Relaxed surfaces of HfTi2N (C2/m)

Miller indices refer to the conventional cell with roughly a = 5.3 Å, b = 9.2 Å, c = 4.9 Å, beta = 90.2°. A slab's termination, or an adsorbate's site, needn't be the most stable one. Unless it was free, the lattice is the bulk crystal's, which may come from another functional.

A (13-1) slab (10 Hf, 10 N and 20 Ti atoms), relaxed in r2SCAN:
40
Lattice="7.1224 0 0 -1.456 7.1478 0 0 0 25.0682" pbc="T T F"
N 0.002 2.143 7.74
Hf 3.897 4.767 7.737
N 3.762 6.942 7.707
Ti 0.101 0.096 7.776
Ti 2.06 2.261 7.756
Ti 5.081 1.851 7.953
Hf -0.167 4.299 7.979
Ti 1.76 6.834 8.135
Ti 3.943 6.755 9.912
Hf 0.1 2.031 10.065
N -0.023 4.259 10.12
Ti 2.054 4.557 10.054
Ti -0.174 6.375 10.168
N 1.884 6.673 10.192
Hf 3.216 1.737 10.342
Ti 5.042 4.185 10.415
Ti 0.158 4.119 12.204
Hf 1.977 6.581 12.39
N 3.341 1.645 12.55
Ti 5.391 1.963 12.486
N 5.237 4.075 12.518
Ti 3.187 3.756 12.582
Hf 5.145 6.286 12.678
Ti 1.298 1.6 12.864
Ti 3.536 1.534 14.653
Hf 5.363 3.983 14.726
N 1.479 1.461 14.948
N 5.239 6.195 14.876
Ti 0.174 6.493 14.9
Ti 6.525 1.162 15.014
Hf 1.356 3.689 15.003
Ti 3.18 6.113 15.156
Ti 5.363 6.034 16.933
Hf 1.623 1.42 17.089
Ti 3.497 3.869 17.115
Hf 4.682 0.952 17.331
Ti -0.604 3.459 17.312
N 1.454 3.577 17.328
Ti 1.355 5.623 17.292
N 3.361 5.925 17.361

A (010) slab (6 Hf, 6 N and 12 Ti atoms), relaxed in r2SCAN with the first 8 atoms held:
24
Lattice="4.8657 0 0 0.0304 5.1728 0 0 0 27.8058" pbc="T T F"
N 0.015 2.586 12.295
Ti 3.66 0.92 12.474
Ti 1.236 4.253 12.474
Ti 1.221 1.667 13.752
Ti 3.675 3.506 13.752
N 0 0 13.931
Hf 3.663 0.975 15.511
Hf 1.233 4.198 15.511
Ti 1.092 1.581 7.679
Ti 3.804 3.592 7.679
N 0 0 7.775
Ti 3.534 0.969 8.971
Ti 1.362 4.204 8.971
N 0.015 2.586 9.102
Hf 1.199 1.596 10.731
Hf 3.697 3.576 10.731
N 0 0 17.076
Ti 1.194 1.672 17.269
Ti 3.702 3.5 17.269
Ti 3.637 0.893 18.548
Ti 1.259 4.28 18.548
N 0.015 2.586 18.811
Hf 1.209 1.453 20.183
Hf 3.687 3.72 20.183
